Relaxed structures from a DFT study of an O vacancy holding one H in amorphous In-Ga-Zn oxide (In:Ga:Zn = 2:1:2)

They can include metastable forms and reference structures, such as a clean host or a free molecule. Learned potentials proposed many of the starting structures, and made any amorphous part.

A periodic cell (Ga14HIn28O90Zn28, charge +1), relaxed in r2SCAN:
161
Lattice="12.712 0 0 0 12.712 0 0 0 12.712" pbc="T T T"
In 6.512 3.445 0.024
Ga 1.795 4.299 0.033
O 2.49 2.555 0.083
O 8.055 7.606 0.327
In 8.91 5.693 0.371
In 0.494 11.863 0.356
O 7.891 1.973 0.565
O 0.361 5.585 0.718
O 10.232 0.545 0.769
O 9.97 3.609 0.764
Zn 11.837 3.876 0.807
Zn 3.66 6.341 0.793
In 1.274 8.811 0.924
O 7.414 11.745 0.975
O 5.187 2.073 1.058
H 9.749 9.719 1.082
Zn 6.191 8.288 1.161
O 5.438 6.501 1.362
Zn 3.771 11.163 1.421
O 2.75 4.778 1.65
O 10.408 6.623 1.643
Zn 6.432 0.612 1.716
O 0.161 0.658 1.738
O 7.397 4.581 1.735
Ga 10.658 8.448 1.687
O 1.854 10.786 1.782
Zn 3.768 3.112 1.994
O 4.568 9.471 1.996
Zn 8.341 10.488 2.176
In 8.705 2.987 2.404
O 1.798 7.467 2.513
O 12.227 9.151 2.523
O 12.617 3.483 2.587
In 11.086 0.187 2.654
O 4.965 12.132 2.699
Ga 0.985 1.965 2.776
In 1.071 5.354 2.827
Ga 6.11 5.596 2.795
O 7.033 9.253 2.76
O 2.748 1.798 2.941
O 9.609 11.525 3.156
O 7.249 1.641 3.314
O 5.113 4.021 3.357
In 3.528 8.356 3.426
Ga 5.718 10.53 3.428
Zn 10.472 6.269 3.606
O 9.847 8.505 3.594
Zn 1.418 10.804 3.648
O 9.967 1.58 3.745
O 9.688 4.402 3.69
Ga 0.326 8.074 3.818
Zn 3.695 0.398 3.916
O 12.388 6.387 3.971
O 4.632 6.718 4.021
O 7.26 6.339 4.119
Zn 8.009 8.225 4.127
O 12.288 11.642 4.131
Ga 5.941 2.594 4.269
In 8.41 0.195 4.548
O 0.229 1.706 4.504
O 2.059 4.558 4.483
In 10.733 10.207 4.503
In 11.133 3.127 4.6
Zn 3.843 5.015 4.628
O 1.76 9.047 4.568
O 6.998 11.353 4.573
O 4.581 9.729 4.654
O 2.288 12.099 4.831
O 4.834 1.421 5.082
Ga 0.652 0.076 5.26
In 8.344 4.972 5.389
O 6.828 3.506 5.571
O 12.039 8.749 5.565
Zn 1.462 3.338 5.689
O 10.085 6.252 5.719
In 5.815 7.101 5.774
O 9.582 11.382 5.849
O 7.344 8.655 5.974
O 12.264 3.679 6.245
O 9.559 3.45 6.269
O 4.537 5.358 6.412
O 7.678 0.619 6.525
Zn 1.141 8.721 6.452
In 3.961 10.129 6.545
Zn 5.696 0.645 6.615
Ga 10.964 7.626 6.571
In 7.471 10.76 6.558
O 12.622 12.682 6.915
O 1.761 2.172 7.129
O 7.302 5.927 7.055
O 4.596 8.182 7.087
Zn 10.625 12.341 7.091
O 5.436 11.449 7.233
In 5.803 3.97 7.335
Zn 8.62 2.135 7.386
In 10.743 4.739 7.41
O 9.767 8.696 7.434
O 2.071 10.164 7.357
Zn 8.069 7.683 7.594
O 1.667 7.345 7.662
In 12.477 2.14 7.838
O 4.858 2.061 7.912
O 10.424 1.4 7.978
In 3.692 6.538 8.024
O 11.563 6.637 8.031
Ga 3.076 1.628 8.273
O 8.157 10.573 8.53
In 0.934 11.683 8.515
O 7.362 3.081 8.616
O 2.877 12.548 8.552
O 2.563 4.917 8.769
In 0.68 5.796 8.752
Ga 9.893 9.908 8.832
O 10.924 11.421 8.802
O 12.206 3.986 8.929
O 9.611 5.032 9.148
O 5.413 5.137 9.132
Zn 2.171 8.998 9.078
Zn 4.602 11.705 9.091
Zn 6.191 1.831 9.546
In 7.554 5.122 9.547
O 0.468 9.901 9.51
O 0.112 0.83 9.565
O 8.067 7.295 9.562
Zn 10.211 6.925 9.739
O 3.404 7.621 9.822
In 10.723 0.518 9.934
Zn 7.669 11.861 9.876
O 2.862 2.263 10.021
O 3.673 10.244 9.986
O 5.965 12.708 10.011
In 3.898 4.113 10.188
O 10.493 8.873 10.272
Zn 10.922 4.131 10.478
O 0.405 6.685 10.645
O 8.92 0.312 10.919
O 10.637 2.331 11.039
In 1.089 1.904 11.106
O 5.306 2.741 11.108
Zn 2.225 6.851 11.118
Ga 12.119 9.674 11.071
In 7.776 8.471 11.227
Zn 4.239 8.73 11.169
O 8.022 10.509 11.336
Zn 2.732 11.198 11.278
O 10.54 5.841 11.525
O 7.647 4.762 11.604
O 1.891 0.118 11.84
O 3.097 5.212 11.761
O 0.228 3.594 11.879
O 11.437 11.283 11.893
O 5.866 9.078 12.027
O 1.153 10.142 12.008
In 4.01 1.28 12.122
Ga 12.085 6.565 12.192
Zn 6.193 11.033 12.279
Ga 9.54 1.956 12.44
O 4.407 11.913 12.423
In 9.358 11.641 12.479
O 2.916 7.921 12.616
O 12 8.367 12.664

A periodic cell (Ga14HIn28O90Zn28, charge +1), relaxed in HSE06:
161
Lattice="12.712 0 0 0 12.712 0 0 0 12.712" pbc="T T T"
In 6.53 3.431 0.022
Ga 1.8 4.28 0.027
O 2.51 2.543 0.058
O 8.025 7.583 0.313
In 8.912 5.699 0.365
In 0.493 11.846 0.362
O 7.907 1.978 0.568
O 0.366 5.572 0.7
O 10.236 0.539 0.753
O 9.977 3.605 0.78
Zn 11.847 3.872 0.8
Zn 3.651 6.334 0.796
In 1.281 8.798 0.918
O 7.434 11.753 0.957
O 5.206 2.091 1.077
H 9.748 9.703 1.071
Zn 6.169 8.289 1.176
O 5.417 6.505 1.403
Zn 3.772 11.155 1.436
O 2.745 4.763 1.639
Zn 6.442 0.608 1.736
O 7.396 4.576 1.727
O 10.373 6.63 1.657
Ga 10.659 8.444 1.706
O 0.146 0.617 1.761
O 1.848 10.772 1.774
Zn 3.774 3.119 2.026
O 4.553 9.463 2.02
Zn 8.339 10.487 2.165
In 8.7 2.994 2.403
O 1.81 7.463 2.507
O 12.234 9.135 2.513
In 11.06 0.18 2.643
O 12.647 3.476 2.561
O 4.973 12.126 2.706
Ga 0.971 1.946 2.766
In 1.08 5.342 2.817
Ga 6.121 5.582 2.799
O 7.022 9.269 2.767
O 2.733 1.79 2.921
O 9.592 11.534 3.164
O 7.26 1.652 3.325
O 5.121 4.028 3.38
In 3.523 8.355 3.445
Ga 5.709 10.528 3.448
Zn 10.483 6.232 3.601
O 9.838 8.541 3.592
Zn 1.396 10.798 3.638
O 9.963 1.565 3.747
O 9.678 4.374 3.704
Ga 0.325 8.065 3.804
Zn 3.687 0.406 3.917
O 12.398 6.379 3.944
O 7.257 6.331 4.119
O 4.623 6.74 4.067
Zn 8.001 8.225 4.123
O 12.259 11.638 4.129
Ga 5.954 2.6 4.285
O 0.215 1.712 4.5
O 2.067 4.558 4.472
In 10.721 10.213 4.507
In 8.405 0.184 4.552
In 11.089 3.099 4.632
O 1.747 9.038 4.555
O 6.99 11.355 4.594
Zn 3.842 5.033 4.656
O 4.55 9.751 4.661
O 2.252 12.118 4.793
O 4.848 1.417 5.072
Ga 0.626 0.075 5.242
In 8.338 4.983 5.399
Zn 1.421 3.32 5.642
O 6.824 3.524 5.587
O 12.03 8.746 5.557
O 10.082 6.251 5.7
In 5.823 7.085 5.791
O 9.58 11.374 5.853
O 7.337 8.652 5.975
O 12.24 3.666 6.236
O 9.55 3.475 6.282
O 4.54 5.357 6.445
Zn 1.142 8.737 6.444
O 7.689 0.636 6.51
Zn 5.705 0.636 6.606
Ga 10.959 7.621 6.556
In 3.996 10.1 6.57
In 7.475 10.743 6.555
O 12.633 12.676 6.911
O 7.299 5.94 7.048
O 1.756 2.195 7.122
O 4.622 8.17 7.102
Zn 10.636 12.337 7.093
O 5.446 11.438 7.234
O 2.099 10.17 7.347
Zn 8.614 2.147 7.385
In 5.81 3.976 7.353
In 10.745 4.747 7.408
O 9.774 8.669 7.454
Zn 8.056 7.693 7.615
O 1.67 7.352 7.651
In 12.489 2.155 7.839
O 4.863 2.067 7.902
O 10.441 1.417 7.952
In 3.679 6.552 8.024
O 11.579 6.624 7.994
Ga 3.077 1.649 8.252
O 8.158 10.544 8.513
In 0.961 11.706 8.497
O 2.88 12.573 8.548
O 7.363 3.087 8.627
In 0.682 5.807 8.738
O 2.568 4.954 8.796
Ga 9.9 9.907 8.831
O 10.893 11.44 8.812
O 12.202 4.002 8.909
O 9.606 5.062 9.135
Zn 2.175 9.021 9.075
Zn 4.604 11.721 9.091
O 5.431 5.114 9.155
O 0.488 9.959 9.515
O 0.103 0.851 9.556
Zn 6.176 1.834 9.554
In 7.56 5.116 9.568
O 8.049 7.296 9.59
Zn 10.207 6.941 9.743
O 3.405 7.64 9.811
In 10.714 0.561 9.899
Zn 7.683 11.837 9.861
O 2.855 2.294 9.986
O 3.674 10.266 9.997
O 5.988 12.7 10
In 3.902 4.113 10.19
O 10.536 8.875 10.252
Zn 10.914 4.143 10.46
O 0.422 6.67 10.63
O 8.943 0.281 10.887
O 10.589 2.351 11.02
In 1.121 1.896 11.088
O 5.298 2.731 11.127
Zn 2.248 6.827 11.1
Ga 12.136 9.68 11.075
In 7.736 8.469 11.24
Zn 4.223 8.745 11.174
O 8.035 10.49 11.334
Zn 2.719 11.21 11.285
O 10.549 5.842 11.531
O 7.656 4.749 11.613
O 1.857 0.114 11.845
O 3.103 5.194 11.762
O 0.244 3.556 11.883
O 11.443 11.244 11.949
O 5.853 9.094 12.038
O 1.16 10.132 12.014
In 4.034 1.287 12.171
Ga 12.106 6.561 12.172
Zn 6.198 11.048 12.277
In 9.37 11.643 12.448
O 4.402 11.936 12.439
Ga 9.559 1.97 12.46
O 2.91 7.908 12.607
O 12.025 8.348 12.66

A periodic cell (Ga14HIn28O90Zn28, charge -1), relaxed in r2SCAN:
161
Lattice="12.712 0 0 0 12.712 0 0 0 12.712" pbc="T T T"
O 2.531 2.639 0.019
In 6.459 3.458 0.017
Ga 1.761 4.364 0.025
O 8.072 7.545 0.278
In 8.949 5.626 0.351
O 7.802 1.951 0.487
In 0.358 11.871 0.558
O 10.05 0.529 0.701
O 9.963 3.527 0.699
O 0.535 5.746 0.669
Zn 3.641 6.358 0.779
Zn 11.855 3.234 0.866
In 1.207 8.802 0.918
O 7.38 11.673 0.952
O 5.157 2.054 1.056
Zn 6.236 8.244 1.142
H 9.716 9.66 1.053
O 5.438 6.463 1.329
O 12.666 1.435 1.416
Zn 3.805 11.129 1.391
O 10.412 6.585 1.643
Zn 6.44 0.588 1.665
O 7.408 4.545 1.711
O 2.761 4.782 1.659
Ga 10.659 8.413 1.674
O 1.964 10.684 1.833
Zn 3.737 3.102 1.963
O 4.655 9.446 1.961
Zn 8.399 10.45 2.146
In 8.74 2.908 2.334
In 11.199 0.092 2.413
O 1.815 7.491 2.526
O 12.235 9.107 2.512
O 7.088 9.215 2.739
O 4.984 12.12 2.669
Ga 0.959 2.123 2.809
O 12.532 3.664 2.77
In 1.061 5.41 2.804
Ga 6.121 5.565 2.765
O 2.71 1.765 2.885
O 9.646 11.513 3.117
O 7.277 1.613 3.279
O 5.12 4 3.333
In 3.547 8.372 3.381
Ga 5.764 10.51 3.374
O 10.063 1.51 3.625
Zn 10.51 6.182 3.578
O 9.871 8.502 3.588
O 9.642 4.349 3.668
Zn 1.474 10.786 3.673
Ga 0.345 8.091 3.842
Zn 3.699 0.389 3.865
O 12.401 6.414 4.012
O 4.622 6.708 3.991
O 7.252 6.316 4.098
Zn 8.043 8.192 4.121
Ga 5.959 2.564 4.225
O 12.38 11.609 4.163
In 8.491 0.167 4.482
O 0.299 1.705 4.52
In 11.141 3.09 4.55
O 2.059 4.527 4.454
In 10.777 10.221 4.456
O 7.028 11.347 4.521
Zn 3.838 5.002 4.594
O 1.798 9.026 4.607
O 4.612 9.728 4.609
O 2.36 12.076 4.875
O 4.844 1.402 5.04
Ga 0.707 0.07 5.261
In 8.331 4.922 5.356
O 6.803 3.48 5.553
O 12.046 8.746 5.571
Zn 1.426 3.349 5.695
O 10.073 6.201 5.677
In 5.798 7.09 5.743
O 9.601 11.372 5.808
O 7.329 8.636 5.949
O 12.228 3.628 6.248
O 9.537 3.396 6.257
O 4.523 5.346 6.392
O 7.685 0.587 6.474
Ga 10.96 7.577 6.514
Zn 1.132 8.691 6.47
In 3.926 10.14 6.474
In 7.468 10.762 6.503
Zn 5.695 0.627 6.583
O 12.646 12.705 6.908
O 7.286 5.895 7.02
O 4.56 8.175 7.042
Zn 10.637 12.35 7.044
O 1.749 2.203 7.153
O 5.416 11.429 7.205
In 5.78 3.944 7.314
Zn 8.633 2.071 7.401
In 10.724 4.683 7.402
O 9.752 8.638 7.376
O 2.068 10.139 7.364
Zn 8.055 7.646 7.559
O 1.661 7.309 7.661
O 4.833 2.037 7.89
In 12.466 2.101 7.877
O 10.423 1.339 8.027
In 3.69 6.523 8.018
O 11.553 6.59 7.981
Ga 3.05 1.609 8.28
O 8.175 10.563 8.465
In 0.901 11.648 8.504
O 2.849 12.524 8.513
O 7.346 3.046 8.591
In 0.665 5.769 8.744
O 10.978 11.341 8.674
O 2.557 4.901 8.767
Ga 9.902 9.865 8.754
O 12.203 3.963 8.935
O 9.608 4.989 9.145
O 5.393 5.095 9.121
Zn 2.173 8.987 9.082
Zn 4.542 11.673 9.08
Zn 6.165 1.809 9.53
In 7.544 5.08 9.527
O 8.033 7.25 9.522
O 0.469 9.863 9.514
O 0.141 0.786 9.594
Zn 10.21 6.873 9.719
O 3.411 7.62 9.811
Zn 7.638 11.849 9.791
O 5.929 12.679 9.95
In 10.775 0.336 9.995
O 2.824 2.217 10.034
O 3.59 10.266 10.05
In 3.859 4.08 10.2
O 10.449 8.819 10.209
Zn 10.965 4.072 10.518
O 0.378 6.678 10.62
O 8.845 0.333 10.837
O 10.666 2.247 11.011
Ga 12.051 9.691 11.04
O 5.285 2.718 11.092
Zn 2.194 6.87 11.105
In 1.059 1.862 11.2
In 7.776 8.43 11.188
Zn 4.199 8.744 11.192
O 7.945 10.483 11.255
Zn 2.591 11.191 11.334
O 10.542 5.804 11.504
O 7.644 4.725 11.582
O 11.239 11.346 11.555
O 3.096 5.246 11.743
O 0.189 3.606 11.909
O 1.847 0.105 12.012
O 5.865 9.012 12.003
In 3.981 1.253 12.128
O 0.997 10.186 12.056
Ga 12.078 6.52 12.2
Zn 6.161 10.979 12.239
Ga 9.42 1.895 12.3
In 9.269 11.616 12.404
O 4.412 11.894 12.398
O 2.884 7.951 12.606
O 11.917 8.346 12.642

A periodic cell (Ga14HIn28O90Zn28, charge -1), relaxed in HSE06:
161
Lattice="12.712 0 0 0 12.712 0 0 0 12.712" pbc="T T T"
O 2.544 2.621 0.01
In 6.477 3.444 0.013
Ga 1.761 4.34 0.023
In 8.945 5.632 0.342
O 8.034 7.522 0.26
O 7.815 1.956 0.483
In 0.35 11.836 0.597
O 10.035 0.517 0.665
O 9.964 3.529 0.707
O 0.507 5.693 0.672
Zn 3.62 6.352 0.797
Zn 11.866 3.272 0.881
In 1.203 8.788 0.92
O 7.396 11.677 0.933
H 9.725 9.659 1.024
O 5.173 2.072 1.07
Zn 6.212 8.247 1.163
O 12.637 1.487 1.432
O 5.41 6.472 1.376
Zn 3.813 11.122 1.404
Zn 6.448 0.583 1.679
O 7.405 4.539 1.699
O 2.744 4.764 1.656
O 10.36 6.595 1.659
Ga 10.668 8.411 1.673
O 1.976 10.651 1.829
Zn 3.744 3.105 1.99
O 4.646 9.438 1.991
Zn 8.405 10.455 2.142
In 8.74 2.909 2.33
In 11.188 0.083 2.358
O 1.832 7.476 2.518
O 12.249 9.086 2.496
O 7.081 9.235 2.744
O 4.989 12.117 2.678
Ga 0.937 2.129 2.816
O 12.529 3.685 2.812
In 1.074 5.405 2.815
Ga 6.135 5.549 2.766
O 2.69 1.787 2.897
O 9.636 11.537 3.118
O 7.288 1.626 3.284
O 5.128 4.008 3.355
In 3.543 8.37 3.401
Ga 5.758 10.511 3.394
O 10.065 1.504 3.609
Zn 10.521 6.136 3.564
O 9.861 8.562 3.571
O 9.626 4.322 3.678
Zn 1.463 10.78 3.665
Ga 0.339 8.087 3.836
Zn 3.692 0.407 3.869
O 12.403 6.415 3.992
O 4.612 6.732 4.044
O 7.252 6.309 4.095
Zn 8.042 8.193 4.112
Ga 5.975 2.572 4.239
O 12.373 11.585 4.183
In 10.769 10.241 4.449
In 8.498 0.165 4.478
O 0.289 1.705 4.526
In 11.127 3.072 4.546
O 2.065 4.548 4.474
O 7.027 11.356 4.535
Zn 3.844 5.017 4.624
O 1.79 9.011 4.593
O 4.588 9.747 4.619
O 2.334 12.098 4.835
O 4.863 1.401 5.034
Ga 0.688 0.064 5.244
In 8.33 4.929 5.362
O 6.798 3.501 5.565
O 10.065 6.206 5.644
O 12.043 8.742 5.562
Zn 1.391 3.34 5.672
In 5.813 7.072 5.759
O 9.605 11.372 5.805
O 7.325 8.636 5.945
O 12.201 3.606 6.24
O 9.53 3.421 6.269
O 4.529 5.343 6.429
O 7.703 0.604 6.455
Ga 10.96 7.567 6.487
Zn 1.141 8.704 6.461
In 3.979 10.099 6.507
In 7.483 10.75 6.49
Zn 5.711 0.616 6.574
O 12.664 12.707 6.907
O 7.286 5.908 7.012
Zn 10.65 12.35 7.042
O 4.599 8.158 7.07
O 1.744 2.235 7.169
O 5.433 11.417 7.209
In 5.789 3.945 7.331
O 2.108 10.143 7.349
Zn 8.642 2.081 7.403
In 10.729 4.685 7.396
O 9.762 8.604 7.386
Zn 8.047 7.654 7.574
O 1.672 7.32 7.66
O 4.836 2.044 7.887
In 12.469 2.108 7.882
O 11.58 6.568 7.928
O 10.441 1.344 8.016
In 3.687 6.529 8.025
Ga 3.051 1.631 8.275
O 8.182 10.532 8.438
In 0.932 11.672 8.48
O 2.854 12.547 8.512
O 7.349 3.052 8.6
In 0.668 5.779 8.733
Ga 9.915 9.855 8.739
O 10.965 11.34 8.663
O 2.562 4.936 8.803
O 12.201 3.978 8.915
O 9.606 5.023 9.128
O 5.409 5.071 9.144
Zn 2.184 9.003 9.071
Zn 4.539 11.689 9.087
Zn 6.156 1.812 9.539
In 7.553 5.075 9.542
O 8.012 7.254 9.545
O 0.506 9.925 9.517
O 0.14 0.796 9.591
Zn 10.205 6.881 9.727
O 3.415 7.633 9.807
Zn 7.646 11.822 9.764
O 5.949 12.671 9.932
In 10.779 0.335 9.983
O 2.822 2.234 10.025
O 3.582 10.288 10.07
In 3.864 4.075 10.208
O 10.508 8.812 10.172
Zn 10.969 4.073 10.503
O 0.393 6.656 10.614
O 8.852 0.304 10.791
O 10.624 2.255 10.98
Ga 12.056 9.714 11.021
O 5.279 2.709 11.111
Zn 2.217 6.839 11.088
In 1.08 1.842 11.201
In 7.711 8.421 11.199
Zn 4.172 8.756 11.206
O 7.936 10.458 11.241
Zn 2.544 11.196 11.333
O 10.55 5.797 11.51
O 11.21 11.339 11.515
O 7.646 4.717 11.586
O 3.101 5.223 11.754
O 0.205 3.572 11.899
O 1.809 0.092 12.035
O 5.838 9.026 12.021
O 0.969 10.173 12.07
In 3.997 1.261 12.168
Ga 12.095 6.511 12.188
Zn 6.16 10.994 12.236
Ga 9.438 1.909 12.309
In 9.261 11.616 12.36
O 4.41 11.922 12.414
O 2.862 7.936 12.6
O 11.922 8.319 12.651

A periodic cell (Ga14HIn28O90Zn28, charge +1), relaxed in r2SCAN:
161
Lattice="12.712 0 0 0 12.712 0 0 0 12.712" pbc="T T T"
In 6.522 3.42 0.026
Ga 1.791 4.314 0.031
O 2.505 2.58 0.093
O 8.038 7.509 0.093
In 8.996 5.55 0.349
In 0.505 11.884 0.339
O 7.894 1.943 0.57
H 8.637 8.096 0.584
O 0.33 5.573 0.721
O 10.237 0.45 0.792
O 9.981 3.558 0.755
Zn 11.849 3.815 0.789
Zn 3.666 6.329 0.791
In 1.269 8.829 0.908
O 7.374 11.707 1.045
O 5.19 2.064 1.061
Zn 5.949 8.381 1.21
O 5.465 6.512 1.326
Zn 3.735 11.21 1.445
O 10.25 6.77 1.635
Zn 6.44 0.593 1.723
O 7.418 4.568 1.719
O 2.742 4.795 1.653
O 0.144 0.639 1.758
Ga 10.528 8.639 1.768
O 1.828 10.804 1.79
Zn 3.75 3.108 1.97
O 4.484 9.487 2.001
Zn 8.48 10.37 2.051
In 8.721 2.948 2.398
O 1.769 7.48 2.506
O 12.202 9.175 2.503
O 12.617 3.476 2.582
In 11.066 0.14 2.681
O 7.019 9.269 2.715
O 4.943 12.136 2.721
Ga 0.974 1.952 2.781
In 1.051 5.362 2.824
Ga 6.128 5.597 2.766
O 2.739 1.805 2.943
O 9.561 11.512 3.231
O 7.241 1.635 3.314
O 5.112 4.032 3.325
Ga 5.74 10.56 3.44
In 3.481 8.367 3.458
Zn 10.429 6.302 3.571
Zn 1.378 10.813 3.65
O 9.965 1.579 3.742
O 9.691 4.408 3.666
O 9.834 8.509 3.711
Ga 0.285 8.087 3.795
Zn 3.677 0.407 3.931
O 12.343 6.398 3.936
O 4.619 6.727 3.99
O 7.257 6.348 4.097
Zn 7.962 8.263 4.13
Ga 5.928 2.599 4.246
O 12.263 11.637 4.171
O 0.227 1.711 4.513
O 2.039 4.583 4.492
In 8.386 0.18 4.553
In 11.13 3.132 4.593
Zn 3.835 5.017 4.592
O 1.726 9.055 4.562
O 4.585 9.729 4.643
In 10.698 10.224 4.598
O 6.962 11.356 4.632
O 2.269 12.101 4.832
O 4.823 1.44 5.081
Ga 0.642 0.084 5.273
In 8.345 4.958 5.36
O 6.821 3.51 5.544
O 12.039 8.743 5.577
Zn 1.452 3.342 5.688
O 10.077 6.224 5.732
In 5.801 7.09 5.75
O 9.549 11.385 5.925
O 7.315 8.658 5.978
O 9.554 3.432 6.265
O 12.254 3.672 6.25
O 4.53 5.353 6.386
Zn 1.139 8.715 6.447
O 7.674 0.628 6.536
In 3.981 10.128 6.539
Zn 5.699 0.651 6.6
Ga 10.964 7.604 6.56
In 7.464 10.757 6.603
O 12.615 12.683 6.93
O 7.294 5.905 7.021
O 1.753 2.171 7.127
O 4.593 8.173 7.073
Zn 10.612 12.362 7.129
O 5.439 11.455 7.244
In 5.809 3.974 7.31
O 2.088 10.158 7.342
Zn 8.638 2.118 7.402
In 10.729 4.725 7.413
O 9.757 8.685 7.405
Zn 8.08 7.644 7.538
O 1.671 7.329 7.644
In 12.466 2.123 7.848
O 4.86 2.071 7.903
In 3.692 6.527 8.006
O 11.562 6.623 8.025
O 10.421 1.385 8.053
Ga 3.078 1.636 8.262
In 0.968 11.675 8.501
O 2.9 12.553 8.543
O 7.365 3.079 8.606
O 8.141 10.535 8.591
In 0.683 5.771 8.722
O 2.574 4.905 8.757
Ga 9.899 9.88 8.816
O 10.928 11.388 8.799
O 12.206 3.967 8.93
O 5.42 5.132 9.118
Zn 2.195 8.987 9.052
Zn 4.627 11.718 9.094
O 9.621 5.026 9.171
Zn 6.179 1.838 9.528
In 7.558 5.086 9.543
O 8.033 7.264 9.513
O 0.497 9.883 9.48
O 0.149 0.807 9.564
Zn 10.226 6.909 9.751
O 3.416 7.618 9.807
Zn 7.705 11.88 9.931
O 5.995 0.009 10.01
In 10.79 0.426 10.008
O 2.878 2.265 10.015
O 3.688 10.255 9.975
In 3.909 4.115 10.184
O 10.506 8.847 10.248
Zn 10.948 4.079 10.491
O 0.425 6.628 10.62
O 8.989 0.231 11.036
In 7.591 8.535 11.017
Ga 12.167 9.657 11.035
In 1.106 1.912 11.092
O 10.663 2.276 11.067
O 5.314 2.742 11.106
Zn 2.232 6.839 11.097
Zn 4.168 8.755 11.19
Zn 2.762 11.226 11.274
O 7.967 10.498 11.363
O 10.572 5.809 11.535
O 7.648 4.751 11.604
O 3.108 5.21 11.761
O 11.498 11.319 11.779
O 1.925 0.151 11.853
O 0.238 3.592 11.862
O 5.82 9.068 12.042
O 1.209 10.182 11.994
In 4.013 1.286 12.125
Ga 12.111 6.58 12.173
Zn 6.196 11.058 12.335
Ga 9.515 1.796 12.41
O 4.407 11.916 12.435
O 2.912 7.908 12.61
O 12.09 8.388 12.568
In 9.447 11.445 12.55

A periodic cell (Ga14HIn28O90Zn28, charge +1), relaxed in HSE06:
161
Lattice="12.712 0 0 0 12.712 0 0 0 12.712" pbc="T T T"
In 6.54 3.405 0.022
Ga 1.796 4.301 0.025
O 2.525 2.578 0.076
O 8.053 7.481 0.08
In 9.016 5.54 0.344
In 0.516 11.871 0.341
O 7.906 1.943 0.568
H 8.627 8.069 0.589
O 0.341 5.557 0.7
O 10.234 0.425 0.785
O 9.983 3.556 0.762
Zn 11.856 3.801 0.776
Zn 3.669 6.319 0.786
In 1.292 8.822 0.887
O 7.376 11.725 1.03
O 5.205 2.086 1.08
Zn 5.905 8.393 1.236
O 5.455 6.519 1.364
Zn 3.728 11.207 1.461
O 2.738 4.791 1.644
Zn 6.438 0.593 1.744
O 7.421 4.556 1.71
O 10.209 6.779 1.657
O 0.13 0.605 1.772
Ga 10.484 8.644 1.815
O 1.813 10.794 1.784
Zn 3.749 3.118 1.996
O 4.442 9.478 2.022
Zn 8.436 10.401 2.069
In 8.723 2.946 2.389
O 1.765 7.488 2.492
O 12.176 9.169 2.492
O 12.641 3.473 2.554
In 11.044 0.132 2.673
O 6.982 9.288 2.735
O 4.937 12.133 2.734
Ga 0.956 1.938 2.768
In 1.055 5.355 2.81
Ga 6.148 5.577 2.761
O 2.72 1.804 2.928
O 9.542 11.528 3.248
O 7.251 1.648 3.324
O 5.12 4.043 3.346
In 3.459 8.371 3.482
Ga 5.717 10.569 3.474
Zn 10.438 6.264 3.565
Zn 1.351 10.814 3.642
O 9.961 1.57 3.738
O 9.677 4.381 3.679
O 9.808 8.542 3.724
Ga 0.272 8.085 3.765
Zn 3.662 0.422 3.938
O 12.35 6.395 3.908
O 4.595 6.759 4.039
O 7.246 6.34 4.098
Zn 7.938 8.265 4.131
O 12.23 11.64 4.172
Ga 5.941 2.609 4.259
O 0.206 1.719 4.504
O 2.04 4.586 4.478
O 1.696 9.049 4.545
In 8.38 0.178 4.558
In 11.089 3.109 4.618
Zn 3.83 5.038 4.613
In 10.685 10.231 4.603
O 4.536 9.762 4.653
O 6.955 11.362 4.653
O 2.229 12.125 4.796
O 4.838 1.438 5.072
Ga 0.611 0.088 5.257
In 8.338 4.967 5.368
Zn 1.413 3.331 5.646
O 6.818 3.526 5.559
O 12.02 8.744 5.573
O 10.075 6.219 5.715
In 5.804 7.072 5.764
O 9.548 11.374 5.934
O 7.298 8.66 5.985
O 12.23 3.657 6.241
O 9.546 3.454 6.276
O 4.532 5.349 6.413
Zn 1.133 8.728 6.436
O 7.687 0.646 6.521
Ga 10.952 7.599 6.546
Zn 5.71 0.645 6.592
In 4.017 10.099 6.572
In 7.473 10.746 6.604
O 12.625 12.679 6.928
O 7.288 5.917 7.01
O 1.748 2.191 7.12
O 4.617 8.16 7.088
Zn 10.623 12.353 7.136
O 5.452 11.445 7.245
In 5.818 3.982 7.327
O 2.114 10.161 7.33
Zn 8.635 2.131 7.404
In 10.729 4.732 7.411
O 9.756 8.656 7.431
O 1.673 7.331 7.625
Zn 8.057 7.655 7.562
In 12.476 2.134 7.846
O 4.866 2.077 7.894
O 10.436 1.396 8.033
In 3.678 6.538 8
O 11.577 6.609 7.99
Ga 3.081 1.656 8.241
In 0.998 11.696 8.482
O 2.908 12.576 8.539
O 7.368 3.087 8.618
O 8.146 10.521 8.579
In 0.689 5.773 8.698
O 2.583 4.936 8.776
Ga 9.903 9.876 8.82
O 10.9 11.402 8.816
O 12.2 3.977 8.907
Zn 2.205 9.01 9.046
O 5.44 5.108 9.14
Zn 4.64 11.736 9.092
O 9.616 5.052 9.159
Zn 6.164 1.846 9.536
O 8.008 7.266 9.538
O 0.521 9.931 9.479
O 0.146 0.822 9.558
In 7.565 5.081 9.565
Zn 10.231 6.919 9.748
O 3.422 7.636 9.79
Zn 7.726 11.86 9.934
O 6.027 0.005 9.997
In 10.787 0.463 9.977
O 2.873 2.295 9.981
O 3.705 10.276 9.981
In 3.915 4.114 10.183
O 10.547 8.846 10.23
Zn 10.945 4.083 10.475
O 0.455 6.588 10.595
O 9.026 0.201 11.035
In 7.576 8.522 11.045
Ga 12.2 9.658 11.034
In 1.139 1.906 11.074
O 10.623 2.287 11.053
O 5.305 2.73 11.126
Zn 2.264 6.815 11.072
Zn 4.168 8.764 11.185
Zn 2.772 11.246 11.278
O 7.989 10.474 11.366
O 10.591 5.806 11.537
O 7.659 4.737 11.613
O 3.119 5.192 11.759
O 11.522 11.279 11.824
O 1.914 0.16 11.861
O 0.254 3.556 11.861
O 1.245 10.187 11.993
Ga 12.147 6.568 12.142
O 5.82 9.074 12.057
In 4.029 1.295 12.174
Zn 6.203 11.064 12.336
Ga 9.516 1.767 12.408
O 12.165 8.365 12.524
In 9.48 11.412 12.535
O 4.408 11.939 12.453
O 2.922 7.893 12.593
